Relaxed surfaces of Te3Ni4Cu2O12 (P-1)

Miller indices refer to the conventional cell with roughly a = 5.2 Å, b = 9.0 Å, c = 6.3 Å, alpha = 75.7°, beta = 66.0°, gamma = 90.0°. A slab's termination, or an adsorbate's site, needn't be the most stable one. Unless it was free, the lattice is the bulk crystal's, which may come from another functional.

A (001) slab (8 Cu, 16 Ni, 48 O and 12 Te atoms), relaxed in r2SCAN+U:
84
Lattice="5.2215 0 0 0.2043 17.8802 0 0 0 25.5391" pbc="T T F"
O 3.228 3.773 7.062
Te 2.25 5.289 7.559
Cu 3.663 2.246 7.858
Te 2.724 13.431 7.98
Cu 2.553 17.404 8.052
O 3.823 0.537 8.609
O 0.926 4.583 8.716
O 3.438 6.067 8.755
O 1.013 13.482 8.765
O 3.568 14.961 8.781
O 0.978 16.581 8.814
O 3.566 12.042 8.855
O 1.111 1.507 9.023
O 0.844 7.579 8.963
O 3.608 9.033 8.974
O 0.949 10.459 9.009
Te 0.077 0.146 9.926
Ni 0.246 3.142 9.914
Ni 5.212 6.019 9.871
Ni 2.633 7.526 9.927
Te 5.255 9.052 9.908
Ni 5.339 14.871 9.91
Ni 2.697 10.53 10.028
Ni 5.332 12.009 9.98
Ni 2.73 1.634 10.09
Ni 2.693 16.199 10.093
O 4.467 1.575 10.91
O 4.364 4.487 10.879
O 4.5 16.618 10.871
O 4.397 7.565 11.035
O 4.471 10.441 11.029
O 1.875 3.059 11.118
O 1.775 5.953 11.082
O 1.638 8.942 11.099
O 4.442 13.522 11.084
O 1.794 17.784 11.118
O 1.878 12.054 11.176
O 1.798 14.875 11.162
Te 2.76 4.588 11.869
Te 2.787 13.475 12.019
Cu 1.519 8.008 12.725
Cu 4.258 16.952 12.731
Cu 4.119 7.958 12.814
Cu 1.635 16.897 12.818
Te 0.367 11.429 13.534
Te 0.184 2.441 13.679
O 1.066 3.969 14.438
O 1.364 7.126 14.427
O 1.359 10.033 14.394
O 1.275 12.85 14.376
O 1.512 15.963 14.447
O 1.168 1.074 14.464
O 3.935 11.382 14.472
O 3.901 14.462 14.521
O 3.974 17.34 14.51
O 3.705 5.448 14.635
O 3.799 2.538 14.665
O 3.881 8.288 14.675
Ni 0.215 5.39 15.463
Ni 0.464 8.705 15.455
Ni 0.453 14.374 15.522
Ni 2.7 3.883 15.635
Te 2.874 6.88 15.616
Ni 3.04 10.033 15.644
Ni 3.042 12.895 15.572
Te 3.116 15.853 15.638
Ni 0.517 17.38 15.619
Ni 2.953 1.006 15.676
O 1.843 5.521 16.525
O 2.202 14.447 16.539
O 4.763 15.873 16.573
O 2.305 17.327 16.583
O 2.185 8.325 16.733
O 4.81 12.86 16.698
O 4.727 0.96 16.792
O 2.018 2.442 16.833
O 4.813 9.938 16.775
O 2.143 11.422 16.79
O 4.371 6.488 16.917
Cu 0.606 7.518 17.509
Te 0.432 11.473 17.573
Cu 4.516 4.785 17.695
Te 0.694 1.737 17.989
O 4.939 3.253 18.491

A (001) slab with H2O added as an adsorbate (8 Cu, 2 H, 16 Ni, 49 O and 12 Te atoms), relaxed in r2SCAN+U with the first 26 atoms held:
87
Lattice="5.2215 0 0 0.2043 17.8802 0 0 0 25.5391" pbc="T T F"
O 3.219 3.725 5.888
Te 2.246 5.254 6.346
Cu 3.642 2.187 6.662
Te 2.74 13.368 6.723
Cu 2.588 17.328 6.757
O 3.871 0.443 7.28
O 0.919 4.559 7.499
O 3.43 6.048 7.534
O 1.03 13.426 7.507
O 3.591 14.902 7.507
O 1.021 16.518 7.537
O 3.576 11.987 7.615
O 1.103 1.478 7.733
O 0.835 7.541 7.752
O 3.602 8.996 7.761
O 0.949 10.413 7.788
Te 0.088 0.1 8.605
Ni 5.366 14.824 8.643
Ni 0.233 3.093 8.662
Ni 5.2 5.983 8.655
Ni 2.623 7.494 8.716
Te 5.249 9.015 8.695
Ni 5.337 11.971 8.74
Ni 2.696 10.495 8.806
Ni 2.731 16.155 8.81
Ni 2.676 1.544 8.954
O 4.34 4.432 9.613
O 4.548 16.572 9.587
O 4.504 1.482 9.656
O 4.39 7.535 9.817
O 4.469 10.414 9.808
O 4.447 13.492 9.832
O 1.856 17.786 9.796
O 1.84 3.051 9.914
O 1.764 5.929 9.872
O 1.633 8.914 9.887
O 1.873 12.025 9.941
O 1.821 14.852 9.9
Te 2.763 4.566 10.645
Te 2.792 13.445 10.766
Cu 4.306 16.949 11.446
Cu 1.491 7.985 11.504
Cu 1.692 16.93 11.528
Cu 4.108 8.02 11.571
Te 0.225 2.458 12.381
Te 0.357 11.362 12.387
O 1.149 3.971 13.107
O 1.208 1.095 13.179
O 1.356 7.12 13.209
O 1.267 12.828 13.153
O 1.537 16.001 13.164
O 4.009 17.37 13.223
O 3.738 5.552 13.312
O 3.918 11.394 13.314
O 3.912 14.481 13.262
O 3.862 2.586 13.402
O 3.879 8.396 13.409
O 1.268 10.004 13.365
Ni 0.358 5.529 14.03
Ni 0.469 14.415 14.245
Ni 2.78 3.956 14.332
Ni 3.04 12.933 14.336
Ni 0.547 17.43 14.346
Ni 2.988 1.054 14.386
Te 2.946 6.95 14.366
Ni 0.423 8.563 14.386
Te 3.139 15.897 14.358
Ni 2.995 10.04 14.469
O 1.984 5.565 15.279
O 2.212 14.499 15.271
O 4.788 15.918 15.292
O 2.338 17.374 15.298
O 2.19 8.356 15.449
O 4.76 1.037 15.526
O 2.07 2.507 15.521
O 4.553 6.814 15.5
O 4.816 12.919 15.468
O 2.137 11.48 15.629
O 4.745 9.996 15.746
Cu 4.709 5.092 16.288
Te 0.452 11.612 16.433
Te 0.702 1.916 16.678
Cu 5.213 8.637 16.941
O 4.989 3.502 17.043
H 1.895 7.62 17.086
O 1.269 7.522 17.85
H 1.07 6.576 17.893

A (001) slab with H2O added as an adsorbate (8 Cu, 2 H, 16 Ni, 49 O and 12 Te atoms), relaxed in r2SCAN+U with the first 26 atoms held:
87
Lattice="5.2215 0 0 0.2043 17.8802 0 0 0 25.5391" pbc="T T F"
O 3.219 3.725 5.888
Te 2.246 5.254 6.346
Cu 3.642 2.187 6.662
Te 2.74 13.368 6.723
Cu 2.588 17.328 6.757
O 3.871 0.443 7.28
O 0.919 4.559 7.499
O 3.43 6.048 7.534
O 1.03 13.426 7.507
O 3.591 14.902 7.507
O 1.021 16.518 7.537
O 3.576 11.987 7.615
O 1.103 1.478 7.733
O 0.835 7.541 7.752
O 3.602 8.996 7.761
O 0.949 10.413 7.788
Te 0.088 0.1 8.605
Ni 5.366 14.824 8.643
Ni 0.233 3.093 8.662
Ni 5.2 5.983 8.655
Ni 2.623 7.494 8.716
Te 5.249 9.015 8.695
Ni 5.337 11.971 8.74
Ni 2.696 10.495 8.806
Ni 2.731 16.155 8.81
Ni 2.676 1.544 8.954
O 4.339 4.431 9.613
O 4.548 16.571 9.588
O 4.503 1.481 9.656
O 4.389 7.536 9.817
O 4.469 10.415 9.808
O 4.448 13.492 9.834
O 1.855 17.785 9.797
O 1.84 3.051 9.912
O 1.764 5.929 9.867
O 1.631 8.915 9.89
O 1.875 12.027 9.942
O 1.819 14.853 9.897
Te 2.761 4.567 10.644
Te 2.792 13.448 10.766
Cu 4.313 16.943 11.447
Cu 1.486 7.987 11.51
Cu 1.7 16.926 11.532
Cu 4.109 8.014 11.573
Te 0.235 2.44 12.382
Te 0.372 11.339 12.374
O 1.156 3.957 13.102
O 1.221 1.078 13.181
O 1.35 7.111 13.209
O 1.279 12.801 13.154
O 1.555 15.984 13.166
O 4.025 17.354 13.226
O 3.736 5.541 13.302
O 3.919 11.388 13.28
O 3.933 14.465 13.264
O 3.872 2.572 13.403
O 3.872 8.39 13.409
O 1.239 9.972 13.376
Ni 0.357 5.52 14.012
Ni 0.49 14.398 14.244
Ni 2.782 3.945 14.331
Ni 3.067 12.918 14.329
Ni 3.001 1.04 14.391
Te 2.94 6.936 14.358
Ni 2.984 10.029 14.396
Te 3.156 15.881 14.359
Ni 0.563 17.416 14.353
Ni 0.403 8.535 14.462
O 1.98 5.554 15.271
O 2.234 14.477 15.271
O 4.807 15.899 15.294
O 2.356 17.355 15.302
O 2.18 8.351 15.442
O 4.774 1.021 15.527
O 2.079 2.496 15.518
O 4.555 6.835 15.485
O 4.851 12.892 15.471
O 2.188 11.453 15.614
O 4.829 9.981 15.752
Cu 4.762 5.128 16.285
Te 0.509 11.6 16.432
Te 0.702 1.925 16.675
O 4.973 3.506 17.005
Cu 3.926 8.954 16.985
H 2.148 7.715 17.251
O 2.736 7.867 18.027
H 3.083 6.997 18.264

A (001) slab with H2O added as an adsorbate (8 Cu, 2 H, 16 Ni, 49 O and 12 Te atoms), relaxed in r2SCAN+U with the first 26 atoms held:
87
Lattice="5.2215 0 0 0.2043 17.8802 0 0 0 25.5391" pbc="T T F"
O 3.219 3.725 5.888
Te 2.246 5.254 6.346
Cu 3.642 2.187 6.662
Te 2.74 13.368 6.723
Cu 2.588 17.328 6.757
O 3.871 0.443 7.28
O 0.919 4.559 7.499
O 3.43 6.048 7.534
O 1.03 13.426 7.507
O 3.591 14.902 7.507
O 1.021 16.518 7.537
O 3.576 11.987 7.615
O 1.103 1.478 7.733
O 0.835 7.541 7.752
O 3.602 8.996 7.761
O 0.949 10.413 7.788
Te 0.088 0.1 8.605
Ni 5.366 14.824 8.643
Ni 0.233 3.093 8.662
Ni 5.2 5.983 8.655
Ni 2.623 7.494 8.716
Te 5.249 9.015 8.695
Ni 5.337 11.971 8.74
Ni 2.696 10.495 8.806
Ni 2.731 16.155 8.81
Ni 2.676 1.544 8.954
O 4.339 4.431 9.612
O 4.548 16.572 9.587
O 4.504 1.481 9.656
O 4.39 7.536 9.818
O 4.469 10.414 9.808
O 4.448 13.492 9.832
O 1.856 17.786 9.796
O 1.84 3.05 9.914
O 1.764 5.929 9.871
O 1.632 8.914 9.888
O 1.873 12.025 9.943
O 1.82 14.852 9.898
Te 2.763 4.566 10.645
Te 2.792 13.446 10.765
Cu 4.307 16.948 11.446
Cu 1.493 7.982 11.506
Cu 1.694 16.931 11.529
Cu 4.111 8.014 11.574
Te 0.227 2.454 12.383
Te 0.361 11.359 12.384
O 1.153 3.969 13.104
O 1.213 1.089 13.175
O 1.36 7.114 13.212
O 1.272 12.823 13.153
O 1.541 15.995 13.163
O 4.012 17.364 13.223
O 3.737 5.549 13.317
O 3.924 11.387 13.315
O 3.916 14.474 13.262
O 3.869 2.583 13.411
O 3.885 8.388 13.413
O 1.274 9.999 13.36
Ni 0.359 5.524 14.03
Ni 0.472 14.408 14.245
Ni 2.776 3.952 14.334
Ni 3.044 12.927 14.336
Ni 0.549 17.422 14.347
Ni 2.991 1.047 14.387
Te 2.947 6.946 14.373
Ni 0.43 8.561 14.384
Te 3.141 15.891 14.357
Ni 3.001 10.033 14.468
O 1.978 5.562 15.283
O 2.215 14.493 15.271
O 4.791 15.911 15.292
O 2.341 17.368 15.298
O 2.197 8.359 15.449
O 4.763 1.022 15.525
O 2.065 2.501 15.517
O 4.549 6.802 15.514
O 4.82 12.913 15.468
O 2.143 11.475 15.626
O 4.756 9.989 15.751
Cu 4.698 5.079 16.286
Te 0.46 11.608 16.433
Te 0.7 1.907 16.676
Cu 5.227 8.628 16.939
O 4.969 3.485 17.031
H 1.898 7.585 17.137
H 1 6.535 17.833
O 1.242 7.472 17.867

A (001) slab (8 Cu, 16 Ni, 48 O and 12 Te atoms), relaxed in r2SCAN+U with the first 26 atoms held:
84
Lattice="5.2215 0 0 0.2043 17.8802 0 0 0 25.5391" pbc="T T F"
O 3.219 3.725 5.888
Te 2.246 5.254 6.346
Cu 3.642 2.187 6.662
Te 2.74 13.368 6.723
Cu 2.588 17.328 6.757
O 3.871 0.443 7.28
O 0.919 4.559 7.499
O 3.43 6.048 7.534
O 1.03 13.426 7.507
O 3.591 14.902 7.507
O 1.021 16.518 7.537
O 3.576 11.987 7.615
O 1.103 1.478 7.733
O 0.835 7.541 7.752
O 3.602 8.996 7.761
O 0.949 10.413 7.788
Te 0.088 0.1 8.605
Ni 5.366 14.824 8.643
Ni 0.233 3.093 8.662
Ni 5.2 5.983 8.655
Ni 2.623 7.494 8.716
Te 5.249 9.015 8.695
Ni 5.337 11.971 8.74
Ni 2.696 10.495 8.806
Ni 2.731 16.155 8.81
Ni 2.676 1.544 8.954
O 4.334 4.43 9.614
O 4.549 16.569 9.585
O 4.503 1.481 9.655
O 4.385 7.533 9.821
O 4.47 10.416 9.806
O 4.456 13.492 9.828
O 1.857 17.787 9.794
O 1.837 3.049 9.918
O 1.76 5.927 9.873
O 1.627 8.909 9.89
O 1.882 12.029 9.947
O 1.821 14.852 9.893
Te 2.758 4.563 10.65
Te 2.801 13.458 10.765
Cu 4.311 16.943 11.441
Cu 1.471 7.948 11.5
Cu 1.7 16.94 11.528
Cu 4.094 7.954 11.591
Te 0.367 11.417 12.306
Te 0.201 2.451 12.401
O 1.114 3.967 13.125
O 1.295 12.844 13.12
O 1.205 1.085 13.172
O 1.287 7.094 13.22
O 1.324 10.027 13.198
O 3.934 14.476 13.244
O 1.554 15.987 13.151
O 4.014 17.359 13.215
O 3.96 11.394 13.287
O 3.845 2.585 13.432
O 3.671 5.534 13.382
O 3.87 8.321 13.435
Ni 0.27 5.481 14.096
Ni 0.491 14.41 14.229
Ni 0.46 8.673 14.273
Ni 3.074 12.928 14.313
Te 3.153 15.885 14.347
Ni 0.555 17.41 14.332
Ni 2.988 1.038 14.395
Ni 2.725 3.936 14.381
Te 2.839 6.918 14.418
Ni 3.009 10.036 14.387
O 1.849 5.538 15.294
O 2.233 14.481 15.257
O 4.802 15.9 15.282
O 2.343 17.35 15.294
O 2.149 8.422 15.394
O 4.759 0.974 15.514
O 2.047 2.461 15.542
O 4.853 12.925 15.46
O 2.178 11.477 15.558
O 4.335 6.628 15.717
O 4.828 10.046 15.725
Cu 4.59 4.903 16.382
Cu 4.634 8.328 16.419
Te 0.521 11.634 16.412
Te 0.71 1.797 16.699
O 4.961 3.334 17.127

A (001) slab with NH3 added as an adsorbate (8 Cu, 3 H, 1 N, 16 Ni, 48 O and 12 Te atoms), relaxed in r2SCAN+U with the first 26 atoms held:
88
Lattice="5.2215 0 0 0.2043 17.8802 0 0 0 25.5391" pbc="T T F"
O 3.219 3.725 5.888
Te 2.246 5.254 6.346
Cu 3.642 2.187 6.662
Te 2.74 13.368 6.723
Cu 2.588 17.328 6.757
O 3.871 0.443 7.28
O 0.919 4.559 7.499
O 3.43 6.048 7.534
O 1.03 13.426 7.507
O 3.591 14.902 7.507
O 1.021 16.518 7.537
O 3.576 11.987 7.615
O 1.103 1.478 7.733
O 0.835 7.541 7.752
O 3.602 8.996 7.761
O 0.949 10.413 7.788
Te 0.088 0.1 8.605
Ni 5.366 14.824 8.643
Ni 0.233 3.093 8.662
Ni 5.2 5.983 8.655
Ni 2.623 7.494 8.716
Te 5.249 9.015 8.695
Ni 5.337 11.971 8.74
Ni 2.696 10.495 8.806
Ni 2.731 16.155 8.81
Ni 2.676 1.544 8.954
O 4.339 4.431 9.61
O 4.547 16.573 9.588
O 4.503 1.482 9.655
O 4.389 7.537 9.821
O 4.469 10.413 9.808
O 4.451 13.492 9.833
O 1.855 17.786 9.797
O 1.838 3.049 9.913
O 1.763 5.929 9.871
O 1.631 8.913 9.89
O 1.878 12.029 9.937
O 1.821 14.854 9.898
Te 2.762 4.565 10.642
Te 2.794 13.449 10.767
Cu 4.308 16.948 11.448
Cu 1.483 8.007 11.521
Cu 1.694 16.928 11.529
Cu 4.096 8.018 11.575
Te 0.225 2.447 12.374
Te 0.375 11.364 12.364
O 1.149 3.969 13.09
O 1.213 1.093 13.179
O 1.348 7.139 13.231
O 1.271 12.828 13.151
O 1.541 16.001 13.166
O 4.013 17.368 13.226
O 3.724 5.544 13.289
O 1.278 9.995 13.343
O 3.912 11.405 13.25
O 3.917 14.482 13.262
O 3.87 2.581 13.405
O 3.846 8.391 13.416
Ni 0.351 5.529 14
Ni 2.77 3.946 14.318
Ni 3.045 12.928 14.332
Ni 0.47 14.403 14.255
Ni 0.55 17.423 14.349
Ni 2.993 1.047 14.385
Te 2.948 6.929 14.364
Ni 0.388 8.601 14.402
Ni 3.018 10.07 14.447
Te 3.141 15.891 14.359
O 1.969 5.556 15.268
O 2.217 14.496 15.273
O 4.79 15.915 15.296
O 2.342 17.372 15.3
O 4.765 1.031 15.53
O 2.073 2.505 15.516
O 4.564 6.791 15.472
O 2.203 8.369 15.484
O 4.81 12.905 15.457
O 4.77 9.972 15.647
O 2.145 11.47 15.615
Cu 4.753 5.088 16.281
Te 0.419 11.53 16.363
Te 0.71 1.911 16.676
Cu 1.115 8.047 16.933
O 4.995 3.496 17.05
H 4.16 8.228 17.729
N 4.987 7.928 18.25
H 4.817 6.976 18.563
H 5.074 8.517 19.072

A (001) slab (8 Cu, 16 Ni, 48 O and 12 Te atoms), relaxed in r2SCAN+U with the first 26 atoms held:
84
Lattice="5.2215 0 0 0.2043 17.8802 0 0 0 25.5391" pbc="T T F"
O 3.219 3.725 5.888
Te 2.246 5.254 6.346
Cu 3.642 2.187 6.662
Te 2.74 13.368 6.723
Cu 2.588 17.328 6.757
O 3.871 0.443 7.28
O 0.919 4.559 7.499
O 3.43 6.048 7.534
O 1.03 13.426 7.507
O 3.591 14.902 7.507
O 1.021 16.518 7.537
O 3.576 11.987 7.615
O 1.103 1.478 7.733
O 0.835 7.541 7.752
O 3.602 8.996 7.761
O 0.949 10.413 7.788
Te 0.088 0.1 8.605
Ni 5.366 14.824 8.643
Ni 0.233 3.093 8.662
Ni 5.2 5.983 8.655
Ni 2.623 7.494 8.716
Te 5.249 9.015 8.695
Ni 5.337 11.971 8.74
Ni 2.696 10.495 8.806
Ni 2.731 16.155 8.81
Ni 2.676 1.544 8.954
O 4.335 4.432 9.613
O 4.548 16.571 9.584
O 4.504 1.483 9.654
O 4.385 7.535 9.828
O 4.47 10.413 9.807
O 4.455 13.494 9.825
O 1.857 17.788 9.793
O 1.837 3.05 9.919
O 1.76 5.929 9.875
O 1.626 8.905 9.892
O 1.883 12.032 9.937
O 1.821 14.853 9.895
Te 2.759 4.564 10.647
Te 2.802 13.458 10.766
Cu 4.3 16.945 11.44
Cu 1.461 7.962 11.514
Cu 1.689 16.94 11.523
Cu 4.072 7.961 11.597
Te 0.347 11.453 12.273
Te 0.189 2.458 12.391
O 1.11 3.974 13.119
O 1.329 10.054 13.135
O 1.269 12.872 13.106
O 1.527 15.998 13.148
O 1.188 1.094 13.164
O 1.293 7.112 13.241
O 3.918 11.409 13.22
O 3.904 14.488 13.235
O 3.99 17.368 13.211
O 3.833 2.592 13.423
O 3.662 5.54 13.386
O 3.82 8.333 13.452
Ni 0.269 5.479 14.085
Ni 0.418 8.751 14.216
Ni 0.456 14.408 14.236
Ni 3.036 12.932 14.304
Te 3.125 15.888 14.344
Ni 0.53 17.409 14.323
Ni 2.969 1.041 14.382
Ni 2.713 3.931 14.377
Te 2.855 6.924 14.432
Ni 3.004 10.077 14.396
O 1.84 5.547 15.309
O 2.204 14.492 15.253
O 4.772 15.908 15.279
O 2.318 17.363 15.287
O 4.799 12.913 15.429
O 4.74 0.979 15.504
O 2.031 2.464 15.538
O 2.126 8.391 15.494
O 4.784 9.994 15.535
O 2.121 11.474 15.534
O 4.296 6.586 15.755
Cu 0.558 7.587 16.273
Te 0.411 11.53 16.319
Cu 4.536 4.846 16.377
Te 0.702 1.774 16.692
O 4.956 3.307 17.148
